Relaxed point defects in NiMoN2 (P63/mmc)

Each is one defect in a periodic cell, named by the atoms that it adds and removes. Nearby atoms may have rearranged, and its site needn't be the most stable one. Unless it was free, the lattice is the bulk crystal's, which may come from another functional.

One N vacancy (Mo32N63Ni32, net moment 0.4 μB), relaxed in r2SCAN:
127
Lattice="-11.462 0 0 5.731 -9.9465 0 -5.731 0 10.5782" pbc="T T T"
Ni -7.092 -7.475 0.046
Ni -4.309 -7.496 0.024
Ni -1.41 -7.459 0.001
Ni -8.62 -0.005 0
Ni -5.758 0 0
Ni -2.89 -0.01 0.002
Ni -5.743 -9.836 0.061
N -2.9 -8.278 1.341
N -0.005 -8.287 1.344
N 2.896 -8.276 1.337
N -7.146 -5.834 1.336
N -4.304 -5.832 1.335
N -1.427 -5.798 1.341
N 1.439 -5.801 1.339
N -8.601 -3.309 1.337
N -5.736 -3.316 1.337
N -2.871 -3.311 1.338
N -0.004 -3.308 1.338
N -10.051 -0.787 1.336
N -7.162 -0.822 1.34
N -4.29 -0.824 1.34
N -1.403 -0.794 1.337
Mo -2.877 -9.935 2.64
Mo -0.001 -9.944 2.645
Mo 2.876 -9.937 2.639
Mo -7.164 -7.457 2.64
Mo -4.295 -7.455 2.644
Mo -1.433 -7.457 2.644
Mo 1.436 -7.458 2.641
Mo -8.595 -4.971 2.636
Mo -5.731 -4.984 2.636
Mo -2.868 -4.972 2.638
Mo 0 -4.97 2.641
Mo -10.029 -2.479 2.636
Mo -7.163 -2.484 2.639
Mo -4.297 -2.484 2.64
Mo -1.432 -2.48 2.637
Mo -11.465 0 2.645
N -5.737 -8.284 3.932
N -0.004 -8.285 3.946
N -10.021 -5.8 3.944
N -7.156 -5.804 3.948
N -4.296 -5.803 3.949
N -1.428 -5.798 3.946
N -11.466 -3.308 3.942
N -8.602 -3.31 3.939
N -5.735 -3.314 3.94
N -2.869 -3.312 3.939
N -7.161 -0.824 3.943
N -4.291 -0.824 3.943
N -8.594 -8.287 3.953
N -2.877 -8.288 3.955
N -12.891 -0.818 3.953
N -10.027 -0.82 3.953
Ni -5.761 -9.941 5.292
Ni -10 -7.462 5.295
Ni -7.124 -7.469 5.288
Ni -4.276 -7.469 5.291
Ni -1.403 -7.463 5.298
Ni -8.625 -4.977 5.284
Ni -5.762 -4.976 5.282
Ni -2.891 -4.975 5.285
Ni -0.029 -4.975 5.292
Ni -12.863 -2.488 5.286
Ni -9.999 -2.486 5.286
Ni -7.136 -2.483 5.284
Ni -4.265 -2.487 5.285
Ni -8.627 -0.001 5.291
Ni -5.761 -0.001 5.3
Ni -2.893 -0.001 5.289
N -7.16 -9.124 6.634
N -4.291 -9.124 6.635
N 1.434 -9.123 6.646
N -8.605 -6.638 6.634
N -5.737 -6.64 6.626
N -2.867 -6.639 6.631
N -0.005 -6.639 6.646
N -10.028 -4.151 6.629
N -7.163 -4.15 6.621
N -1.425 -4.151 6.631
N -4.292 -4.149 6.621
N -11.466 -1.662 6.631
N -8.601 -1.659 6.633
N -5.736 -1.66 6.628
N -2.868 -1.66 6.631
N -1.424 -9.122 6.652
Mo -7.163 -7.461 7.934
Mo -4.3 -7.46 7.932
Mo -11.463 -4.98 7.941
Mo -8.596 -4.978 7.931
Mo -5.733 -4.978 7.925
Mo -2.872 -4.979 7.928
Mo -12.893 -2.491 7.933
Mo -10.027 -2.49 7.933
Mo -7.159 -2.497 7.927
Mo -4.299 -2.496 7.926
Mo -14.33 -0.002 7.94
Mo -11.462 -0.004 7.937
Mo -8.593 -0.002 7.944
Mo -10.027 -7.464 7.95
Mo -1.434 -7.464 7.957
Mo -5.733 -0.01 7.96
N -7.158 -9.121 9.241
N -4.293 -9.12 9.242
N -8.59 -6.628 9.236
N -5.736 -6.633 9.237
N -2.891 -6.621 9.223
N -7.157 -4.151 9.233
N -4.301 -4.155 9.234
N -12.892 -4.15 9.238
N -10.022 -4.149 9.238
N -14.336 -1.663 9.238
N -11.465 -1.663 9.239
N -8.597 -1.663 9.24
N -5.729 -1.696 9.216
N -10.032 -9.117 9.255
N -1.414 -9.115 9.265
N -11.467 -6.645 9.26
Ni -4.256 -7.454 10.576
Ni -11.495 -4.972 10.576
Ni -8.623 -4.982 10.576
Ni -5.756 -4.975 10.572
Ni -2.902 -4.994 10.57
Ni -15.758 -2.47 10.572
Ni -12.869 -2.494 10.574
Ni -9.998 -2.488 10.575
Ni -7.112 -2.478 10.572
